Relaxed structures: Fm-3m NbN(100) on P4/nmm PrOCl(001)

9 cells of NbN(100) on 5 of PrOCl(001), with [01-1] along [120]; the film is strained by −2.6% and −2.6% in the plane and +1.2% along its normal. The learned potential PET-MAD placed the film on the substrate, for up to three pairs of terminations. DFT then relaxed up to 6 Å on each side of the interface, with the rest of the substrate held and the rest of the film rigid, and the same atoms of each slab alone.

The interface (30 Cl, 54 N, 54 Nb, 30 O and 30 Pr atoms), relaxed in r2SCAN+rVV10:
198
Lattice="4.0679 8.1358 0 -8.1358 4.0679 0 0 0 48" pbc="T T F"
Cl -6.102 4.07 7.384
Cl -2.034 4.07 7.384
Cl 2.034 4.07 7.384
Cl -2.034 8.137 7.384
Cl 2.034 8.137 7.384
Pr -4.064 2.033 8.807
Pr 0.004 2.033 8.807
Pr -4.064 6.101 8.807
Pr 0.004 6.101 8.807
Pr -4.064 10.168 8.807
O -2.03 2.034 10.034
O -8.13 4.069 10.037
O -4.062 4.069 10.037
O 0.006 4.069 10.037
O -6.097 6.102 10.034
O -2.029 6.102 10.034
O 2.038 6.102 10.034
O -4.062 8.137 10.037
O 0.006 8.137 10.037
O -2.03 10.17 10.034
Pr -6.101 4.069 11.258
Pr -2.033 4.069 11.258
Pr 2.035 4.069 11.258
Pr -2.033 8.137 11.258
Pr 2.035 8.137 11.258
Cl -4.068 2.034 12.631
Cl 0 2.034 12.631
Cl -4.068 6.102 12.631
Cl 0 6.102 12.631
Cl -4.068 10.17 12.631
Cl -6.102 4.068 14.379
Cl -2.034 4.068 14.379
Cl 2.034 4.068 14.379
Cl -2.034 8.136 14.379
Cl 2.034 8.136 14.379
Pr -4.068 2.034 15.708
Pr 0 2.034 15.708
Pr -4.068 6.102 15.708
Pr 0 6.102 15.708
Pr -4.068 10.17 15.708
O 0 0 16.907
O -2.034 2.034 16.907
O -4.068 4.068 16.907
O 0 4.068 16.907
O -6.102 6.102 16.907
O -2.034 6.102 16.907
O 2.034 6.102 16.907
O -4.068 8.136 16.907
O 0 8.136 16.907
O -2.034 10.17 16.907
Pr -6.102 4.068 18.106
Pr -2.034 4.068 18.106
Pr 2.034 4.068 18.106
Pr -2.034 8.136 18.106
Pr 2.034 8.136 18.106
Cl -4.068 2.034 19.435
Cl 0 2.034 19.435
Cl -4.068 6.102 19.435
Cl 0 6.102 19.435
Cl -4.068 10.17 19.435
Cl -6.102 4.068 21.183
Cl -2.034 4.068 21.183
Cl 2.034 4.068 21.183
Cl -2.034 8.136 21.183
Cl 2.034 8.136 21.183
Pr -0.005 2.031 22.51
Pr -4.064 6.102 22.538
Pr 0.008 6.104 22.512
Pr -4.069 10.177 22.506
Pr 0.004 10.166 22.514
O 0 0.007 23.723
O -2.039 2.034 23.721
O -4.064 4.056 23.721
O 0.002 4.065 23.7
O -6.115 6.101 23.721
O -2.014 6.103 23.719
O 2.047 6.104 23.723
O 0.003 8.127 23.724
O -4.066 8.156 23.718
O -2.036 10.172 23.699
Pr -6.099 4.055 24.917
Pr -2.018 4.071 24.923
Pr 2.025 4.066 24.912
Pr 2.038 8.138 24.927
Pr -2.035 8.15 24.915
Cl -4.05 6.126 26.176
Cl -0.13 2.117 26.326
Cl 0.126 5.976 26.311
Cl -0.105 10.073 26.295
Cl -3.951 10.304 26.355
N -1.487 4.629 28.921
N -2.815 8.677 29.033
N -0.111 0.553 29.118
N -2.803 1.911 29.105
N -5.53 3.294 29.052
N 1.272 3.278 29.056
N 2.583 5.985 29.101
N -0.108 7.368 29.087
N -4.182 5.986 29.155
Nb -0.765 2.614 29.372
Nb -3.479 3.949 29.406
Nb -6.216 5.301 29.442
Nb 0.532 5.314 29.36
Nb -2.137 6.655 29.395
Nb -4.852 8.03 29.432
Nb 1.928 8.017 29.44
Nb -0.79 9.401 29.398
Nb -3.499 10.708 29.408
Nb -1.463 4.63 31.29
Nb -0.114 0.564 31.384
Nb -2.824 1.905 31.379
Nb -5.525 3.281 31.368
Nb 1.263 3.266 31.37
Nb -4.188 5.993 31.403
Nb 2.605 5.996 31.377
Nb -0.094 7.349 31.371
Nb -2.818 8.69 31.358
N 0.577 5.301 31.549
N -0.786 2.6 31.564
N -3.494 3.951 31.567
N -6.219 5.3 31.611
N -2.136 6.665 31.55
N -4.854 8.034 31.598
N 1.934 8.021 31.604
N -0.796 9.378 31.585
N -3.489 10.735 31.622
N -1.469 4.647 33.417
N -5.478 3.295 33.641
N -2.808 8.643 33.606
N -0.125 0.593 33.699
N -2.83 1.893 33.707
N 1.28 3.261 33.68
N -4.195 5.998 33.719
N 2.569 5.983 33.672
N -0.092 7.363 33.685
Nb -0.805 2.699 33.998
Nb -3.405 3.973 34.009
Nb -6.235 5.257 34.027
Nb 0.489 5.269 34.001
Nb -2.106 6.597 34.011
Nb 1.96 7.998 34.036
Nb -4.825 8.08 34.023
Nb -0.855 9.401 34.013
Nb -3.465 10.707 33.99
Nb -0.114 0.564 36.123
Nb -2.826 1.92 36.123
N -0.793 2.596 36.124
Nb -5.538 3.276 36.123
Nb 1.242 3.276 36.123
N -3.505 3.953 36.124
Nb -1.47 4.632 36.123
N -6.217 5.308 36.124
N 0.563 5.308 36.124
Nb -4.182 5.988 36.123
Nb 2.598 5.988 36.123
N -2.149 6.664 36.124
Nb -0.114 7.344 36.123
N -4.861 8.02 36.124
N 1.919 8.02 36.124
Nb -2.826 8.7 36.123
N -0.793 9.376 36.124
N -3.505 10.732 36.124
N -0.109 0.566 38.301
N -2.821 1.922 38.301
N -5.533 3.278 38.301
N 1.246 3.278 38.301
N -1.466 4.634 38.301
N -4.177 5.99 38.301
N 2.602 5.99 38.301
N -0.11 7.346 38.301
N -2.821 8.702 38.301
Nb -0.788 2.602 38.524
Nb -3.5 3.957 38.524
Nb -6.212 5.314 38.524
Nb 0.568 5.313 38.524
Nb -2.144 6.669 38.524
Nb -4.856 8.025 38.524
Nb 1.924 8.025 38.524
Nb -0.788 9.381 38.524
Nb -3.5 10.737 38.524
Nb -0.109 0.562 40.457
Nb -2.821 1.918 40.457
Nb -5.533 3.274 40.457
Nb 1.246 3.274 40.457
Nb -1.465 4.63 40.457
Nb -4.177 5.986 40.457
Nb 2.603 5.986 40.457
Nb -0.11 7.342 40.457
Nb -2.821 8.698 40.457
N -0.787 2.596 40.76
N -3.499 3.952 40.76
N -6.211 5.308 40.76
N 0.569 5.308 40.76
N -2.143 6.664 40.76
N -4.855 8.02 40.76
N 1.925 8.02 40.76
N -0.787 9.376 40.76
N -3.499 10.732 40.76

The strained slab of Fm-3m NbN(100) alone (54 N and 54 Nb atoms), relaxed in r2SCAN+rVV10:
108
Lattice="4.0679 8.1358 0 -8.1358 4.0679 0 0 0 25.6" pbc="T T F"
N -5.585 3.208 6.843
N 1.194 3.208 6.842
N -0.162 7.276 6.843
N -0.164 0.496 6.854
N -2.872 1.854 6.853
N -1.519 4.564 6.853
N -4.228 5.922 6.853
N 2.552 5.922 6.853
N -2.875 8.632 6.855
Nb -0.837 2.532 7.214
Nb -3.554 3.886 7.215
Nb -6.263 5.243 7.215
Nb 0.517 5.243 7.215
Nb -2.193 6.599 7.215
Nb -4.911 7.954 7.215
Nb 1.869 7.954 7.215
Nb -0.839 9.311 7.215
Nb -3.549 10.667 7.215
Nb -0.165 0.495 9.172
Nb -2.869 1.853 9.171
Nb -5.586 3.21 9.163
Nb 1.193 3.21 9.162
Nb -1.521 4.563 9.172
Nb -4.225 5.921 9.172
Nb 2.555 5.921 9.171
Nb -0.162 7.278 9.163
Nb -2.877 8.63 9.173
N -0.837 2.531 9.382
N -3.553 3.885 9.382
N -6.263 5.244 9.383
N 0.516 5.244 9.382
N -2.193 6.599 9.382
N -4.909 7.953 9.382
N 1.871 7.953 9.382
N -0.84 9.312 9.383
N -3.549 10.666 9.382
N -2.859 1.857 11.447
N -5.586 3.207 11.416
N 1.194 3.207 11.414
N -1.53 4.561 11.449
N -4.215 5.925 11.448
N 2.565 5.926 11.447
N -0.162 7.275 11.415
N -0.175 0.492 11.451
N -2.886 8.628 11.451
Nb -0.82 2.538 11.819
Nb -3.573 3.879 11.818
Nb -6.261 5.24 11.809
Nb 0.519 5.24 11.809
Nb -2.176 6.605 11.819
Nb -4.93 7.948 11.818
Nb 1.851 7.947 11.818
Nb -0.837 9.308 11.809
Nb -3.532 10.673 11.819
Nb -0.161 0.495 13.921
Nb -2.872 1.851 13.921
N -0.839 2.527 13.922
Nb -5.584 3.207 13.921
Nb 1.195 3.207 13.921
N -3.551 3.883 13.922
Nb -1.516 4.562 13.921
N -6.263 5.239 13.922
N 0.517 5.239 13.922
Nb -4.229 5.918 13.921
Nb 2.551 5.918 13.921
N -2.195 6.595 13.922
Nb -0.161 7.274 13.921
N -4.907 7.951 13.922
N 1.873 7.951 13.922
Nb -2.873 8.63 13.921
N -0.839 9.307 13.922
N -3.551 10.663 13.922
N -0.156 0.496 16.099
N -2.868 1.853 16.099
N -5.58 3.208 16.099
N 1.2 3.208 16.099
N -1.512 4.564 16.099
N -4.224 5.92 16.099
N 2.556 5.92 16.099
N -0.156 7.276 16.099
N -2.868 8.632 16.099
Nb -0.834 2.532 16.321
Nb -3.546 3.888 16.321
Nb -6.258 5.244 16.321
Nb 0.522 5.244 16.321
Nb -2.19 6.6 16.321
Nb -4.902 7.956 16.321
Nb 1.878 7.956 16.321
Nb -0.834 9.312 16.321
Nb -3.546 10.668 16.321
Nb -0.156 0.493 18.255
Nb -2.868 1.849 18.255
Nb -5.58 3.205 18.255
Nb 1.2 3.205 18.255
Nb -1.512 4.561 18.255
Nb -4.224 5.917 18.255
Nb 2.556 5.917 18.255
Nb -0.156 7.273 18.255
Nb -2.868 8.629 18.255
N -0.834 2.527 18.558
N -3.546 3.883 18.558
N -6.257 5.239 18.558
N 0.522 5.239 18.558
N -2.189 6.595 18.558
N -4.901 7.951 18.558
N 1.878 7.951 18.558
N -0.834 9.307 18.558
N -3.545 10.663 18.558
